Relaxed point defects in Sr2LaGaO5 (Pna21)

Each is one defect in a periodic cell, named by the atoms that it adds and removes. Nearby atoms may have rearranged, and its site needn't be the most stable one. Unless it was free, the lattice is the bulk crystal's, which may come from another functional.

La in place of one O atom (Ga8La9O39Sr16, charge -2, atomic moments summing to 0.6 μB), loosely relaxed in r2SCAN:
72
Lattice="0 6.9254 -6.9307 0 -6.9254 -6.9307 -11.2839 0 0" pbc="T T T"
O -1.756 0.304 -13.142
O -9.878 0.639 -13.029
La -5.711 0.535 -12.565
Sr -0.127 -0.6 -11.725
O -7.394 -1.012 -11.544
O -4.066 -0.48 -11.095
Ga -2.863 -1.74 -10.501
O -0.253 1.724 -10.488
Ga -8.493 -1.967 -10.409
Sr -8.774 0.951 -10.399
Sr -2.791 1.766 -10.435
O -6.141 1.515 -10.306
O -4.04 -2.909 -9.722
O -4.021 4.233 -9.483
O -9.782 -1.017 -9.449
O -7.223 -2.649 -9.287
O -1.646 -0.992 -9.337
La -0.074 -3.041 -9.171
La -5.568 -0.528 -9.107
La -11.091 3.844 -9.144
O -7.518 4.779 -9
O -4.036 1.092 -8.303
Sr -5.774 3.05 -8.275
Sr -5.567 -4.005 -8.201
Sr -0.048 0.417 -8.177
O -9.616 2.253 -8.235
O -9.773 -4.211 -8.098
O -1.597 2.839 -7.887
O -7.296 0.355 -7.654
O -1.583 -4.094 -7.622
Sr -8.648 -1.743 -7.095
Ga -2.86 1.746 -7.064
Sr -2.765 5.093 -7.069
Ga -2.788 -5.329 -6.97
Sr -2.426 -1.704 -6.96
O -4.922 -1.445 -7.039
O -10.848 4.801 -6.994
O -11.171 -1.806 -6.921
Ga -8.464 1.647 -6.941
O -5.289 5.395 -6.928
Sr -8.499 5.615 -6.907
Ga -8.319 -4.951 -6.559
O -1.66 0.646 -6.202
O -7.183 2.713 -6.18
O -4.058 2.528 -5.902
O -3.986 -4.65 -5.763
O -9.704 0.923 -5.783
La -11.057 -3.936 -5.65
La -5.685 0.585 -5.681
La -0.023 2.855 -5.692
Sr -4.919 -2.675 -5.008
Sr -5.678 3.984 -4.796
O -1.74 4.336 -4.785
O -1.809 -2.694 -4.644
O -7.129 -1.03 -4.625
Sr -0.077 -0.388 -4.605
La -7.626 -3.62 -4.295
O -9.69 3.823 -4.272
O -9.856 -2.294 -4.229
O -3.892 -0.461 -4.243
O -5.913 1.599 -3.579
Sr -3.02 1.835 -3.599
O -0.56 1.908 -3.532
Ga -2.726 -1.673 -3.404
Ga -8.517 -1.244 -3.381
Sr -8.399 1.9 -3.101
O -9.63 -0.108 -2.603
O -1.408 -1.087 -2.309
La -5.609 -0.489 -2.182
O -3.906 0.937 -1.353
Sr -0.052 0.597 -1.187
O -7.161 0.796 -0.969

Ga in place of one O atom (Ga9La8O39Sr16, charge +1), loosely relaxed in r2SCAN:
72
Lattice="0 6.9254 -6.9307 0 -6.9254 -6.9307 -11.2839 0 0" pbc="T T T"
O -1.606 0.562 -13.056
O -9.729 0.685 -12.982
La -5.626 0.468 -12.588
Sr -0.031 -0.595 -11.67
O -7.277 -0.867 -11.427
O -6.701 2.165 -11.23
O -4.028 -0.379 -11.035
Ga -8.437 -1.879 -10.389
Ga -2.817 -1.675 -10.427
O -0.324 1.673 -10.425
Sr -2.783 1.856 -10.406
Sr -8.706 1.3 -10.162
O -4.039 -2.731 -9.532
O -9.723 -0.881 -9.473
O -4.023 4.131 -9.549
La -11.259 -3.078 -9.179
O -1.567 -1.096 -9.224
La -11.155 3.944 -9.172
O -7.225 -2.472 -9.143
La -5.521 -0.613 -8.985
O -7.275 4.66 -9.01
O -9.663 -4.585 -8.402
O -4.075 1.099 -8.298
Sr -5.604 -3.986 -8.191
Sr -0.102 0.47 -8.214
Sr -5.679 3.126 -8.093
O -7.267 0.703 -7.962
O -9.707 2.48 -8.042
O -1.611 -4.081 -7.764
O -1.603 2.874 -7.82
O -7.125 -6.134 -7.653
Sr -8.617 -1.389 -7.19
Ga -2.849 1.731 -7.051
Ga -8.554 -5.094 -6.994
Sr -2.586 -1.807 -6.977
O -10.952 4.955 -6.985
Sr -2.689 5.188 -7.026
Ga -2.797 -5.245 -6.942
O -10.966 -2.056 -6.854
O -5.175 -1.491 -6.913
Ga -8.439 1.765 -6.932
Sr -8.437 5.306 -6.845
O -5.266 5.36 -6.847
O -1.692 0.52 -6.287
O -7.217 2.766 -6.02
O -9.602 0.78 -5.881
O -4.046 -4.467 -5.81
O -4.002 2.522 -5.844
La -0.041 2.921 -5.732
La -11.276 -4.134 -5.644
La -5.57 0.652 -5.591
Ga -7.945 -3.548 -5.244
Sr -5.29 -2.719 -4.752
Sr -0.081 -0.483 -4.746
Sr -5.598 3.989 -4.674
O -1.726 4.386 -4.722
O -1.661 -2.694 -4.604
O -9.611 3.947 -4.369
O -3.921 -0.494 -4.231
O -7.067 -0.426 -4.232
O -9.567 -3.451 -4.088
Ga -8.265 -1.785 -3.582
Sr -8.492 1.584 -3.584
O -0.419 1.858 -3.633
O -5.708 1.783 -3.452
Ga -2.764 -1.721 -3.443
Sr -2.954 1.832 -3.447
O -9.729 -0.844 -2.886
O -1.526 -1.038 -2.315
La -5.622 -0.435 -2.185
Sr -11.222 0.388 -1.283
O -3.945 0.878 -1.19

Ga in place of one O atom (Ga9La8O39Sr16, charge +3), loosely relaxed in r2SCAN:
72
Lattice="0 6.9254 -6.9307 0 -6.9254 -6.9307 -11.2839 0 0" pbc="T T T"
O -1.591 0.593 -13.05
O -9.658 0.855 -12.856
La -5.627 0.466 -12.504
Sr -0.012 -0.559 -11.673
O -7.272 -0.799 -11.339
O -6.664 2.36 -11.085
O -4.032 -0.425 -10.999
Ga -2.831 -1.749 -10.454
Sr -2.722 1.742 -10.402
O -0.221 1.774 -10.427
Ga -8.441 -1.842 -10.346
Sr -8.757 1.343 -10.191
O -4.041 -2.928 -9.715
O -4.022 4.229 -9.467
O -9.727 -0.848 -9.432
O -1.614 -1.04 -9.265
La -0.018 -3.008 -9.168
O -7.225 -2.568 -9.179
La -11.214 3.951 -9.124
La -5.519 -0.67 -9.007
O -7.296 4.783 -8.892
O -9.665 -4.423 -8.263
O -4.063 1.064 -8.306
Sr -5.558 -4.031 -8.233
Sr -0.104 0.49 -8.179
Sr -5.717 3.066 -8.163
O -9.718 2.483 -8.066
O -7.241 0.663 -7.91
O -1.643 2.897 -7.821
O -1.586 -4.021 -7.705
O -7.058 -6.084 -7.546
Sr -8.657 -1.415 -7.192
Ga -2.778 -5.253 -7.005
Ga -8.496 -5.053 -6.988
O -5.075 -1.603 -6.989
Ga -2.89 1.747 -7.035
O -10.942 5.012 -7.005
Sr -2.661 5.221 -7.03
Sr -2.514 -1.715 -6.941
Ga -8.443 1.776 -6.95
O -11.035 -1.939 -6.824
O -5.22 5.411 -6.8
Sr -8.433 5.294 -6.727
O -1.67 0.642 -6.187
O -7.261 2.875 -6.113
O -4.06 -4.607 -5.844
O -9.551 0.802 -5.842
O -4.135 2.373 -5.817
La -0.018 -4.047 -5.678
La -0.032 2.952 -5.749
La -5.666 0.518 -5.635
Ga -7.841 -3.565 -5.212
O -7.317 -1.649 -4.904
Sr -5.059 -2.791 -4.801
O -1.703 4.367 -4.754
Sr -0.047 -0.439 -4.706
Sr -5.64 3.958 -4.738
O -1.72 -2.708 -4.586
O -9.627 4.046 -4.388
O -3.962 -0.526 -4.279
O -9.394 -3.197 -4.105
O -6.188 1.33 -3.573
Sr -2.838 1.759 -3.591
O -0.312 1.921 -3.595
Sr -8.654 1.741 -3.54
Ga -2.752 -1.677 -3.415
Ga -8.398 -1.74 -3.338
O -9.671 -0.57 -2.836
O -1.466 -0.964 -2.366
La -5.548 -0.5 -2.099
O -3.861 0.914 -1.354
Sr -11.212 0.467 -1.237

Ga in place of one O atom (Ga9La8O39Sr16, charge +5), loosely relaxed in r2SCAN:
72
Lattice="0 6.9254 -6.9307 0 -6.9254 -6.9307 -11.2839 0 0" pbc="T T T"
O -1.619 0.616 -13.035
O -9.806 0.752 -12.943
La -5.436 0.318 -12.645
Sr -0.067 -0.572 -11.64
O -7.264 -0.697 -11.517
O -4.028 -0.488 -10.955
Ga -8.43 -1.726 -10.519
Ga -2.844 -1.812 -10.375
O -0.202 1.792 -10.417
Sr -2.735 1.714 -10.348
Sr -8.748 1.47 -10.192
O -4.063 -2.952 -9.603
O -3.994 4.016 -9.624
O -9.713 -0.748 -9.549
O -7.238 -2.572 -9.402
O -1.605 -1.053 -9.233
La -0.03 -2.887 -9.128
La -0.042 3.94 -9.134
O -7.139 4.54 -9.14
La -5.515 -0.711 -8.985
Sr -5.703 -4.062 -8.23
Sr -0.127 0.533 -8.153
O -7.236 0.794 -8.084
O -4.024 0.911 -8.124
O -9.666 2.67 -8.059
Sr -5.531 3.073 -7.988
O -1.655 2.815 -7.802
O -1.565 -4.034 -7.721
Sr -8.658 -1.213 -7.4
O -8.895 -3.722 -7.077
Ga -2.805 -5.201 -6.964
O -5.263 -1.689 -6.969
Ga -8.405 1.841 -7.012
O -11.113 4.994 -6.997
Sr -2.546 5.196 -6.973
O -11.062 -1.862 -6.937
Sr -2.584 -1.696 -6.888
Ga -2.849 1.697 -6.91
Sr -8.523 5.116 -6.865
O -5.08 5.291 -6.859
Ga -8.284 -5.476 -6.637
O -7.223 2.835 -6.056
O -1.594 0.687 -6.008
O -9.545 0.861 -5.929
O -4.03 -4.594 -5.715
La -0.094 -4.061 -5.66
La -5.645 0.497 -5.653
O -4.102 2.348 -5.72
La -0.015 2.937 -5.684
Ga -8.256 -3.184 -5.417
O -7.166 -4.66 -5.186
O -7.52 -1.518 -5.011
Sr -5.318 -2.884 -4.792
Sr -11.216 -0.497 -4.716
Sr -5.624 3.927 -4.668
O -1.609 -2.65 -4.612
O -1.686 4.26 -4.615
O -9.613 4.115 -4.493
O -4.023 -0.63 -4.325
O -9.555 -3.05 -4.102
Sr -8.598 1.798 -3.666
O -6.184 1.25 -3.558
Ga -2.782 -1.759 -3.487
Sr -2.763 1.727 -3.502
O -0.034 1.966 -3.361
Ga -8.397 -1.681 -3.292
O -9.575 -0.492 -2.688
O -1.578 -0.931 -2.392
La -5.47 -0.567 -2.157
Sr -0.007 0.428 -1.232
O -3.954 0.941 -1.244
O -7.057 0.603 -0.697

Ga in place of one O atom (Ga9La8O39Sr16, charge -1), loosely relaxed in r2SCAN:
72
Lattice="0 6.9254 -6.9307 0 -6.9254 -6.9307 -11.2839 0 0" pbc="T T T"
O -1.667 0.491 -13.134
O -9.848 0.766 -13.047
La -5.702 0.54 -12.52
Sr -0.041 -0.53 -11.677
O -7.381 -0.852 -11.58
O -4.031 -0.559 -11.189
Ga -2.816 -1.738 -10.454
O -0.564 1.756 -10.451
Ga -8.482 -1.802 -10.441
Sr -3.013 1.775 -10.382
O -5.799 1.487 -10.272
Sr -8.367 1.454 -10.09
O -9.701 -0.703 -9.563
O -4.02 -2.763 -9.507
O -3.971 4.107 -9.516
O -1.591 -1.062 -9.284
La -0.014 -3.075 -9.185
O -7.236 -2.374 -9.211
La -11.181 3.911 -9.161
O -7.226 4.53 -9.135
La -5.504 -0.523 -9.037
O -9.717 -4.603 -8.494
Sr -0.139 0.506 -8.283
Sr -5.666 -3.92 -8.166
O -3.935 0.917 -8.102
O -9.704 2.417 -8.062
Sr -5.635 3.024 -8.133
O -1.641 -4.057 -7.732
O -7.211 0.701 -7.747
O -1.593 2.917 -7.718
Sr -8.685 -1.306 -7.259
Ga -8.626 -5.047 -7.027
O -11.055 -1.941 -6.97
Sr -2.622 -1.731 -6.99
O -10.876 4.929 -6.961
Sr -2.746 5.188 -6.984
Sr -8.392 5.311 -6.974
Ga -2.832 -5.239 -6.945
Ga -8.444 1.813 -6.871
Ga -2.798 1.758 -6.934
O -5.32 5.426 -6.896
O -5.235 -1.53 -6.822
O -1.613 0.564 -6.217
O -7.279 2.957 -6.078
O -4.067 -4.475 -5.786
O -9.584 0.866 -5.772
O -4.023 2.562 -5.816
La -0.016 2.915 -5.697
La -0.016 -4.077 -5.638
La -5.581 0.589 -5.601
Ga -8.087 -3.511 -5.373
O -1.672 -2.546 -4.689
Sr -0.053 -0.479 -4.727
Sr -5.632 4.036 -4.692
O -1.68 4.353 -4.719
Sr -5.371 -2.811 -4.646
O -9.668 3.936 -4.269
O -7.054 -0.451 -4.208
O -3.958 -0.476 -4.173
O -9.639 -3.573 -4.009
Ga -8.288 -1.85 -3.679
O -0.504 1.831 -3.589
Sr -8.429 1.593 -3.523
O -5.788 1.834 -3.472
Ga -2.77 -1.713 -3.448
Sr -3.013 1.853 -3.422
O -9.71 -0.912 -2.848
O -1.549 -1.078 -2.269
La -5.65 -0.43 -2.162
Sr -11.25 0.38 -1.292
O -3.998 0.966 -1.231
O -7.22 0.808 -0.812

Ga in place of one O atom (Ga9La8O39Sr16, charge -3), relaxed in r2SCAN:
72
Lattice="0 6.9254 -6.9307 0 -6.9254 -6.9307 -11.2839 0 0" pbc="T T T"
O -1.723 0.373 -13.151
O -9.919 0.642 -13.137
La -5.737 0.603 -12.493
O -7.477 -0.89 -11.677
Sr -0.058 -0.559 -11.708
O -4.04 -0.548 -11.17
Ga -8.486 -1.865 -10.483
Ga -2.823 -1.726 -10.466
O -0.363 1.777 -10.481
Sr -2.887 1.795 -10.395
Sr -8.389 1.356 -10.185
O -5.915 1.365 -10.194
O -9.724 -0.799 -9.586
O -3.998 -2.778 -9.514
O -3.979 4.151 -9.461
O -1.588 -0.968 -9.353
O -7.18 -2.345 -9.283
La -0.017 -3.057 -9.201
La -11.174 3.951 -9.059
O -7.25 4.548 -9.077
La -5.45 -0.552 -8.983
O -9.752 -4.485 -8.379
Sr -0.065 0.483 -8.256
Sr -5.717 -3.946 -8.176
O -3.905 1.051 -8.212
O -9.604 2.368 -8.164
Sr -5.677 2.992 -8.202
O -1.626 -4.107 -7.726
O -7.226 0.55 -7.672
O -1.58 2.88 -7.724
Sr -8.661 -1.469 -7.218
O -11.108 -1.89 -7.054
Sr -8.473 5.454 -7.084
Sr -2.497 -1.729 -7.034
Sr -2.797 5.126 -6.984
Ga -2.828 -5.284 -6.931
Ga -8.636 -5.056 -6.908
Ga -8.438 1.745 -6.885
Ga -2.809 1.741 -6.937
O -10.882 4.843 -6.857
O -5.296 5.431 -6.892
O -4.922 -1.353 -6.823
O -1.607 0.562 -6.211
O -7.214 2.84 -6.105
O -9.649 0.873 -5.791
O -4.001 2.576 -5.798
O -3.996 -4.57 -5.698
La -0.022 2.847 -5.652
La -11.224 -4.007 -5.635
La -5.639 0.648 -5.557
Ga -7.644 -3.643 -5.472
Sr -5.156 -2.679 -4.797
O -1.91 -2.591 -4.76
Sr -0.048 -0.509 -4.657
Sr -5.682 4.068 -4.725
O -1.684 4.299 -4.68
O -7.091 -0.531 -4.26
O -10.295 -2.63 -4.173
O -9.645 3.794 -4.217
O -3.964 -0.38 -4.064
Ga -8.327 -2.006 -3.709
O -5.863 1.841 -3.483
O -0.517 1.798 -3.543
Ga -2.787 -1.674 -3.425
Sr -8.472 1.462 -3.384
Sr -3.038 1.884 -3.397
O -9.54 -0.747 -2.6
O -1.514 -1.099 -2.273
La -5.691 -0.475 -2.142
Sr -0.014 0.465 -1.293
O -4.023 0.996 -1.237
O -7.255 0.803 -0.856

Ga in place of one O atom (Ga9La8O39Sr16, charge +2, atomic moments summing to 0.6 μB), loosely relaxed in r2SCAN:
72
Lattice="0 6.9254 -6.9307 0 -6.9254 -6.9307 -11.2839 0 0" pbc="T T T"
O -9.769 0.644 -13.002
O -1.633 0.601 -12.994
La -5.609 0.442 -12.582
Sr -0.044 -0.583 -11.656
O -7.274 -0.849 -11.406
O -6.663 2.211 -11.134
O -4.036 -0.404 -11.033
Ga -2.826 -1.699 -10.426
Sr -2.744 1.82 -10.43
O -0.163 1.785 -10.445
Ga -8.434 -1.851 -10.348
Sr -8.729 1.345 -10.148
O -4.037 -2.804 -9.58
O -4.031 4.143 -9.549
O -9.714 -0.85 -9.437
O -1.57 -1.041 -9.258
La -11.253 -3.047 -9.182
O -7.222 -2.465 -9.118
La -11.192 3.977 -9.141
La -5.525 -0.615 -8.992
O -7.292 4.686 -8.923
O -9.658 -4.565 -8.39
O -4.06 1.105 -8.338
Sr -5.616 -4.008 -8.208
Sr -0.079 0.488 -8.187
O -9.677 2.537 -8.072
Sr -5.677 3.099 -8.115
O -7.262 0.698 -7.931
O -1.605 2.864 -7.843
O -1.572 -4.071 -7.72
Ga -8.581 -5.235 -7.055
Sr -8.583 -1.387 -7.101
Ga -2.865 1.729 -7.064
Ga -2.804 -5.234 -6.953
Sr -2.557 -1.77 -6.983
O -11.016 4.949 -6.971
Sr -2.688 5.19 -7.01
O -10.966 -2.024 -6.852
O -5.095 -1.468 -6.939
Ga -8.45 1.78 -6.943
Sr -8.477 5.25 -6.767
O -5.23 5.365 -6.841
O -1.689 0.557 -6.263
O -7.24 2.779 -6.019
O -9.641 0.82 -5.897
O -4.068 -4.497 -5.823
O -4.042 2.475 -5.846
La -11.264 -4.068 -5.661
La -0.061 2.928 -5.712
La -5.618 0.609 -5.607
Ga -7.786 -3.751 -5.393
Sr -5.232 -2.712 -4.794
Sr -0.097 -0.452 -4.726
Sr -5.614 3.964 -4.685
O -1.728 4.37 -4.717
O -1.652 -2.683 -4.599
O -7.195 -0.769 -4.462
O -9.609 3.979 -4.352
O -9.262 -3.179 -4.245
O -3.937 -0.495 -4.234
Sr -8.526 1.598 -3.61
O -0.414 1.872 -3.606
O -5.891 1.648 -3.474
Sr -2.935 1.816 -3.494
Ga -8.358 -1.738 -3.379
Ga -2.771 -1.718 -3.441
O -9.794 -0.764 -2.792
O -1.539 -1.028 -2.316
La -5.597 -0.477 -2.169
Sr -0.012 0.435 -1.258
O -3.925 0.886 -1.236
O -7.112 0.723 -0.727

Ga in place of one O atom (Ga9La8O39Sr16, charge +4, atomic moments summing to 0.7 μB), loosely relaxed in r2SCAN:
72
Lattice="0 6.9254 -6.9307 0 -6.9254 -6.9307 -11.2839 0 0" pbc="T T T"
O -1.631 0.635 -12.993
O -9.725 0.794 -12.743
La -5.516 0.385 -12.644
Sr -0.042 -0.616 -11.585
O -7.192 -0.713 -11.406
O -3.962 -0.469 -10.963
Ga -8.408 -1.747 -10.454
Sr -2.83 1.788 -10.353
Ga -2.76 -1.786 -10.303
Sr -8.655 1.474 -10.345
O -0.346 1.775 -10.346
O -4.021 4.015 -9.681
O -4.04 -2.859 -9.494
O -9.664 -0.72 -9.505
O -7.188 -2.479 -9.29
O -1.484 -1.173 -9.109
La -0.028 4.001 -9.09
O -7.087 4.548 -9.128
La -11.094 -3.085 -9.037
La -5.461 -0.639 -9.041
O -9.51 -4.652 -8.248
Sr -5.725 -4.041 -8.194
Sr -0.074 0.582 -8.213
O -3.987 0.977 -8.181
O -7.144 0.982 -8.131
O -9.656 2.722 -8.084
Sr -5.495 3.104 -7.97
O -1.554 -3.993 -7.656
O -1.636 2.872 -7.702
Sr -8.365 -1.033 -7.442
Ga -8.381 1.954 -7.029
Ga -8.447 -5.324 -6.875
Ga -2.814 -5.169 -6.93
Sr -2.729 -1.758 -6.927
O -5.342 -1.542 -6.936
Ga -2.809 1.666 -6.914
O -11.067 5.042 -6.929
Sr -8.475 5.227 -6.853
Sr -2.547 5.241 -6.902
O -5.081 5.337 -6.83
O -10.308 -2.244 -6.582
O -1.591 0.502 -6.162
O -7.202 2.933 -6.052
O -9.524 0.905 -5.991
O -4.061 -4.496 -5.729
O -4.054 2.331 -5.703
La -0.004 2.945 -5.688
La -0.139 -4.213 -5.553
Ga -8.615 -3.066 -5.631
La -5.653 0.57 -5.592
O -7.232 -4.543 -5.413
O -7.649 -1.47 -4.976
Sr -5.504 -2.85 -4.787
Sr -11.183 -0.52 -4.752
O -1.603 -2.577 -4.674
Sr -5.574 3.958 -4.631
O -1.706 4.299 -4.635
O -9.617 4.065 -4.358
O -4.055 -0.584 -4.293
O -9.547 -3.207 -3.999
Ga -2.798 -1.746 -3.515
O -6.147 1.357 -3.495
Sr -8.625 1.678 -3.548
Sr -2.765 1.734 -3.456
O -0.215 1.899 -3.516
Ga -8.42 -1.821 -3.278
O -9.678 -0.697 -2.653
O -1.634 -0.943 -2.35
La -5.484 -0.535 -2.126
Sr -11.258 0.438 -1.212
O -3.964 0.975 -1.205
O -7.111 0.532 -0.654

Ga in place of one O atom (Ga9La8O39Sr16, charge -2, atomic moments summing to 0.5 μB), relaxed in r2SCAN:
72
Lattice="0 6.9254 -6.9307 0 -6.9254 -6.9307 -11.2839 0 0" pbc="T T T"
O -1.706 0.393 -13.14
O -9.882 0.604 -13.091
La -5.701 0.567 -12.522
Sr -0.069 -0.572 -11.693
O -7.442 -0.889 -11.626
O -4.038 -0.529 -11.158
Ga -2.827 -1.727 -10.462
O -0.325 1.794 -10.487
Ga -8.475 -1.864 -10.447
Sr -2.865 1.8 -10.399
O -5.973 1.437 -10.276
Sr -8.46 1.352 -10.206
O -4.009 -2.788 -9.536
O -9.707 -0.792 -9.546
O -3.982 4.17 -9.457
O -1.58 -0.976 -9.35
La -0.007 -3.047 -9.181
O -7.193 -2.368 -9.23
La -11.179 3.967 -9.068
O -7.251 4.57 -9.06
La -5.487 -0.529 -9.022
O -9.707 -4.449 -8.295
Sr -5.682 -3.953 -8.188
Sr -0.068 0.492 -8.237
O -3.927 1.042 -8.232
O -9.606 2.393 -8.185
Sr -5.682 2.994 -8.213
O -1.589 2.872 -7.75
O -1.616 -4.094 -7.72
O -7.251 0.554 -7.711
Sr -8.646 -1.471 -7.183
O -11.096 -1.889 -7.033
Sr -2.518 -1.714 -7.037
Ga -2.823 1.74 -6.958
Sr -2.784 5.131 -6.994
Sr -8.467 5.406 -7.038
Ga -2.818 -5.285 -6.949
Ga -8.62 -5.131 -6.889
O -4.971 -1.377 -6.858
Ga -8.45 1.753 -6.906
O -10.905 4.841 -6.865
O -5.284 5.437 -6.877
O -1.624 0.573 -6.202
O -7.222 2.831 -6.109
O -9.667 0.876 -5.821
O -4.021 2.553 -5.811
O -3.995 -4.576 -5.721
La -0.03 2.859 -5.651
La -11.246 -3.992 -5.632
La -5.654 0.632 -5.581
Ga -7.639 -3.627 -5.463
Sr -5.117 -2.687 -4.803
O -1.895 -2.601 -4.745
Sr -0.053 -0.495 -4.658
Sr -5.678 4.04 -4.725
O -1.701 4.29 -4.682
O -7.154 -0.568 -4.331
O -10.222 -2.598 -4.203
O -9.646 3.821 -4.211
O -3.971 -0.397 -4.098
Ga -8.347 -1.974 -3.648
O -5.893 1.792 -3.479
O -0.47 1.81 -3.52
Ga -2.782 -1.664 -3.421
Sr -8.491 1.475 -3.397
Sr -3.014 1.87 -3.428
O -9.543 -0.734 -2.571
O -1.505 -1.073 -2.285
La -5.692 -0.472 -2.158
Sr 0 0.465 -1.271
O -4.006 0.976 -1.253
O -7.238 0.759 -0.815

Ga in place of one Sr atom (Ga9La8O40Sr15, charge +1), loosely relaxed in r2SCAN:
72
Lattice="0 6.9254 -6.9307 0 -6.9254 -6.9307 -11.2839 0 0" pbc="T T T"
O -1.529 0.691 -13.088
La -5.68 0.529 -12.567
O -9.622 1.012 -12.613
Sr -11.252 -0.554 -11.723
O -7.331 -0.856 -11.422
O -3.939 -0.432 -11.215
Sr -3.001 1.855 -10.453
Ga -2.752 -1.613 -10.41
O -5.987 1.615 -10.411
Ga -8.537 -1.693 -10.282
Sr -8.539 1.628 -10.336
O -0.488 1.656 -10.146
O -4.021 -2.684 -9.584
O -4.142 4.205 -9.631
O -9.891 -0.599 -9.444
O -1.448 -0.933 -9.212
La -11.256 -2.959 -9.08
O -7.312 -2.44 -9.138
La -5.611 -0.503 -9.137
La -11.277 3.978 -9.056
O -7.325 4.455 -9.135
Ga -0.123 0.565 -8.644
O -9.685 -4.488 -8.151
Sr -5.624 -3.913 -8.156
O -3.941 0.925 -8.201
Sr -5.66 2.966 -8.185
O -9.984 2.016 -8.091
O -1.698 -3.943 -7.758
O -7.289 0.516 -7.745
O -1.746 3.207 -7.659
Ga -2.713 1.756 -7.094
Sr -2.702 -1.682 -7.009
O -10.717 4.939 -6.967
Ga -8.474 -5.19 -6.94
Ga -2.818 -5.179 -6.942
Sr -8.35 -1.756 -6.9
O -5.239 -1.541 -6.931
O -1.168 0.633 -6.898
Ga -8.541 1.628 -6.923
O -5.353 5.344 -6.866
Sr -2.789 5.314 -6.906
O -10.832 -2.096 -6.816
Sr -8.249 5.198 -6.849
O -7.259 -4.035 -6.194
O -7.328 2.869 -6.231
O -4.074 -4.46 -5.802
O -3.91 2.334 -5.775
La -5.606 0.479 -5.661
La -11.28 2.896 -5.692
La -11.277 -4.004 -5.646
O -9.55 1.015 -5.532
Sr -0.007 -0.476 -4.851
Sr -5.675 -2.989 -4.721
Sr -5.65 3.897 -4.738
O -1.629 4.453 -4.663
O -1.644 -2.645 -4.59
O -7.239 -0.971 -4.591
O -3.825 -0.437 -4.344
O -9.706 4.048 -4.154
O -9.645 -3.106 -4.099
O -0.518 1.848 -3.588
Ga -8.491 -1.778 -3.455
Ga -2.801 -1.709 -3.463
O -5.934 1.602 -3.48
Sr -8.516 1.659 -3.421
Sr -2.997 1.874 -3.399
O -9.743 -0.618 -2.794
O -1.604 -1.054 -2.238
La -5.631 -0.517 -2.186
Sr -0.015 0.488 -1.35
O -3.99 0.868 -1.157
O -7.269 0.541 -0.792

Ga in place of one Sr atom (Ga9La8O40Sr15, charge -1), loosely relaxed in r2SCAN:
72
Lattice="0 6.9254 -6.9307 0 -6.9254 -6.9307 -11.2839 0 0" pbc="T T T"
O -1.563 0.67 -13.122
O -9.653 1.024 -12.664
La -5.683 0.516 -12.58
Sr -11.259 -0.562 -11.746
O -7.304 -0.929 -11.62
O -3.999 -0.488 -11.172
Ga -2.796 -1.724 -10.462
Ga -8.483 -1.714 -10.435
O -6.022 1.559 -10.379
Sr -2.929 1.759 -10.397
Sr -8.571 1.677 -10.34
O -0.366 1.758 -10.334
O -4.018 -2.835 -9.66
O -9.738 -0.581 -9.643
O -3.997 4.026 -9.643
O -7.252 -2.449 -9.261
O -1.529 -0.971 -9.318
O -7.144 4.523 -9.293
La -11.237 -2.914 -9.065
La -5.604 -0.497 -9.12
La -11.255 3.945 -9.038
Ga -0.078 0.541 -8.659
O -9.597 -4.435 -8.168
Sr -5.587 -3.924 -8.194
Sr -5.597 2.987 -8.171
O -3.894 0.861 -8.141
O -9.373 2.825 -8.139
O -1.664 -3.862 -7.666
O -7.298 0.5 -7.728
O -1.739 3.085 -7.655
Ga -2.813 -5.134 -6.961
Sr -8.334 -1.788 -6.99
O -5.219 -1.573 -6.98
Sr -2.667 -1.54 -6.963
Ga -8.476 1.734 -6.955
O -10.902 5.068 -6.977
Sr -8.356 5.061 -6.99
Sr -2.707 5.303 -6.967
Ga -8.45 -5.216 -6.945
Ga -2.812 1.774 -6.927
O -5.235 5.38 -6.94
O -10.781 -2.088 -6.835
O -7.212 -4.079 -6.19
O -7.189 2.809 -6.143
O -4.06 -4.515 -5.751
O -1.785 0.785 -5.765
O -4.163 2.457 -5.845
La -0.046 2.846 -5.681
La -0.015 -4.019 -5.65
La -5.71 0.521 -5.644
O -9.589 1.122 -5.636
Sr -11.21 -0.52 -4.886
O -7.337 -0.981 -4.764
O -1.686 4.391 -4.761
Sr -5.629 -2.963 -4.717
O -1.645 -2.545 -4.702
Sr -5.648 3.965 -4.728
O -9.688 4.024 -4.265
O -9.655 -3.026 -4.152
O -4.074 -0.577 -4.242
Sr -2.884 1.736 -3.574
Ga -8.454 -1.76 -3.5
Ga -2.807 -1.74 -3.509
O -6.033 1.56 -3.463
Sr -8.559 1.722 -3.463
O -0.366 1.994 -3.413
O -9.67 -0.605 -2.751
O -1.598 -1 -2.335
La -5.603 -0.49 -2.186
Sr -11.265 0.494 -1.33
O -3.949 0.956 -1.235
O -7.27 0.484 -0.767
